Relaxed structures: P63/mmc La(0001) on P-3m1 BaMg2As2(0001)

13 cells of La(0001) on 9 of BaMg2As2(0001), with [2-750] along [11-20]; the film is strained by −0.9% and −0.9% in the plane and +1.3% along its normal. The learned potential PET-MAD placed the film on the substrate, for up to three pairs of terminations. DFT then relaxed up to 6 Å on each side of the interface, with the rest of the substrate held and the rest of the film rigid, and the same atoms of each slab alone.

The interface (As54Ba27La52Mg54), relaxed in r2SCAN+rVV10:
187
Lattice="13.4041 0 0 -6.702 11.6083 0 0 0 46.08" pbc="T T F"
Mg 2.23 1.292 7.033
Mg 6.698 1.292 7.033
Mg 11.166 1.292 7.033
Mg -0.004 5.161 7.033
Mg 4.464 5.161 7.033
Mg 8.932 5.161 7.033
Mg -2.239 9.03 7.033
Mg 2.23 9.03 7.033
Mg 6.698 9.03 7.033
As -0.003 2.58 7.61
As 4.465 2.58 7.61
As 8.933 2.58 7.61
As -2.237 6.449 7.61
As 2.231 6.449 7.61
As 6.699 6.449 7.61
As -4.471 10.319 7.61
As -0.003 10.319 7.61
As 4.465 10.319 7.61
Ba 0.002 0.005 9.807
Ba 4.47 0.005 9.807
Ba 8.938 0.005 9.807
Ba -2.232 3.874 9.807
Ba 2.236 3.874 9.807
Ba 6.704 3.874 9.807
Ba -4.466 7.744 9.807
Ba 0.002 7.744 9.807
Ba 4.47 7.744 9.807
As 2.234 1.29 11.913
As 6.702 1.29 11.913
As 11.17 1.29 11.913
As 0 5.159 11.913
As 4.468 5.159 11.913
As 8.936 5.159 11.913
As -2.234 9.029 11.913
As 2.234 9.029 11.913
As 6.702 9.029 11.913
Mg 0 2.58 12.711
Mg 4.468 2.58 12.711
Mg 8.936 2.58 12.711
Mg -2.234 6.449 12.711
Mg 2.234 6.449 12.711
Mg 6.702 6.449 12.711
Mg -4.468 10.319 12.711
Mg 0 10.319 12.711
Mg 4.468 10.319 12.711
Mg 2.234 1.29 14.609
Mg 6.702 1.29 14.609
Mg 11.17 1.29 14.609
Mg 0 5.159 14.609
Mg 4.468 5.159 14.609
Mg 8.936 5.159 14.609
Mg -2.234 9.029 14.609
Mg 2.234 9.029 14.609
Mg 6.702 9.029 14.609
As 0 2.58 15.407
As 4.468 2.58 15.407
As 8.936 2.58 15.407
As -2.234 6.449 15.407
As 2.234 6.449 15.407
As 6.702 6.449 15.407
As -4.468 10.319 15.407
As 0 10.319 15.407
As 4.468 10.319 15.407
Ba 0 0 17.524
Ba 4.468 0 17.524
Ba 8.936 0 17.524
Ba -2.234 3.869 17.524
Ba 2.234 3.869 17.524
Ba 6.702 3.869 17.524
Ba -4.468 7.739 17.524
Ba 0 7.739 17.524
Ba 4.468 7.739 17.524
As 2.234 1.29 19.642
As 6.702 1.29 19.642
As 11.17 1.29 19.642
As 0 5.159 19.642
As 4.468 5.159 19.642
As 8.936 5.159 19.642
As -2.234 9.029 19.642
As 2.234 9.029 19.642
As 6.702 9.029 19.642
Mg 0 2.58 20.44
Mg 4.468 2.58 20.44
Mg 8.936 2.58 20.44
Mg -2.234 6.449 20.44
Mg 2.234 6.449 20.44
Mg 6.702 6.449 20.44
Mg -4.468 10.319 20.44
Mg 0 10.319 20.44
Mg 4.468 10.319 20.44
Mg 2.234 1.29 22.337
Mg 6.702 1.29 22.337
Mg 11.17 1.29 22.337
Mg 0 5.159 22.337
Mg 4.468 5.159 22.337
Mg 8.936 5.159 22.337
Mg -2.234 9.029 22.337
Mg 2.234 9.029 22.337
Mg 6.702 9.029 22.337
As 0 2.58 23.136
As 4.468 2.58 23.136
As 8.936 2.58 23.136
As -2.234 6.449 23.136
As 2.234 6.449 23.136
As 6.702 6.449 23.136
As -4.468 10.319 23.136
As 0 10.319 23.136
As 4.468 10.319 23.136
Ba -2.181 3.836 25.143
Ba 2.239 3.871 25.227
Ba 6.68 3.869 25.196
Ba 4.44 7.754 25.215
Ba 8.906 7.773 25.214
Ba 6.692 11.603 25.249
Ba 0.027 7.787 25.277
Ba 2.215 11.549 25.292
Ba -2.222 11.588 25.294
As 2.269 1.273 27.25
As 4.486 5.16 27.265
As 6.672 9.008 27.312
As 8.908 5.162 27.423
As 11.229 1.235 27.645
As 6.745 1.398 27.618
As 0.039 5.146 27.558
As -2.353 8.954 27.639
Mg 9.039 2.589 27.702
Mg -2.225 6.35 27.666
As 2.015 9.129 27.665
Mg 6.576 6.498 28.031
Mg 0.149 2.521 28.104
Mg 4.401 2.668 28.12
Mg 2.374 6.453 28.157
Mg 4.47 10.158 28.218
Mg -4.657 10.379 28.211
Mg -0.296 10.492 28.435
La -0.239 7.558 29.821
La 11.046 3.899 29.898
La 9.01 0.365 30.008
La 7.31 3.821 30.009
La -4.154 7.246 29.953
La 2.408 1.382 30.435
La 4.491 5.268 30.491
La 6.509 8.762 30.543
La 12.612 0.567 30.743
La 0.971 4.495 30.773
La 2.775 8.532 30.841
La 5.708 1.296 30.894
La -2.972 9.906 31.009
La -1.436 6.104 33.082
La -0.212 9.732 33.093
La 10.91 2.339 33.356
La 8.369 5.137 33.411
La 2.265 6.78 33.533
La 5.821 7.648 33.525
La 7.561 1.602 33.581
La 1.033 3.27 33.611
La 4.718 3.837 33.554
La -4.022 8.524 33.616
La 3.462 10.539 33.554
La -6.367 11.175 33.634
La 3.832 0.644 33.735
La 9.411 0.866 36.553
La -0.384 1.759 36.553
La 3.225 2.652 36.553
La 6.834 3.545 36.553
La 10.442 4.438 36.553
La 0.647 5.331 36.553
La 4.256 6.224 36.553
La 7.865 7.117 36.553
La -1.931 8.01 36.553
La 1.678 8.903 36.553
La 5.287 9.796 36.553
La -4.508 10.688 36.553
La -0.899 11.581 36.553
La 11.475 0.275 39.346
La 1.679 1.167 39.346
La 5.288 2.06 39.346
La 8.897 2.953 39.346
La -0.898 3.846 39.346
La 2.711 4.739 39.346
La 6.319 5.632 39.346
La -3.476 6.525 39.346
La 0.133 7.418 39.346
La 3.742 8.311 39.346
La 7.35 9.204 39.346
La -2.445 10.097 39.346
La 1.164 10.99 39.346

The strained slab of P63/mmc La(0001) alone (La52), relaxed in r2SCAN+rVV10:
52
Lattice="13.4041 0 0 -6.702 11.6083 0 0 0 22.4" pbc="T T F"
La 10.745 2.421 6.824
La 4.594 4.218 6.833
La 8.172 5.183 6.835
La 2.015 6.854 6.803
La -0.62 9.613 6.822
La 6.632 11.347 6.813
La 3.549 0.737 6.888
La 7.215 1.545 6.892
La 0.989 3.435 6.883
La -1.554 6.08 6.882
La 5.584 7.879 6.896
La -4.143 8.696 6.857
La 3.076 10.595 6.855
La -0.703 1.92 9.619
La 6.489 3.808 9.647
La 10.129 4.616 9.624
La 3.904 6.385 9.649
La 1.38 9.077 9.579
La -4.853 10.896 9.648
La 5.494 0.159 9.667
La 9.075 1.143 9.723
La 2.937 2.913 9.715
La 0.324 5.625 9.712
La 7.577 7.312 9.674
La -2.279 8.288 9.692
La 4.991 10.095 9.721
La 11.347 0.334 12.752
La 1.552 1.226 12.752
La 5.161 2.119 12.752
La 8.77 3.012 12.752
La -1.026 3.905 12.752
La 2.583 4.798 12.752
La 6.192 5.691 12.752
La -3.603 6.584 12.752
La 0.005 7.477 12.752
La 3.614 8.37 12.752
La 7.223 9.263 12.752
La -2.572 10.156 12.752
La 1.036 11.049 12.752
La 3.615 0.635 15.545
La 7.224 1.528 15.545
La 10.833 2.421 15.545
La 1.038 3.314 15.545
La 4.646 4.207 15.545
La 8.255 5.1 15.545
La -1.54 5.992 15.545
La 2.069 6.886 15.545
La 5.678 7.778 15.545
La -4.118 8.671 15.545
La -0.509 9.564 15.545
La 3.1 10.457 15.545
La 6.709 11.35 15.545
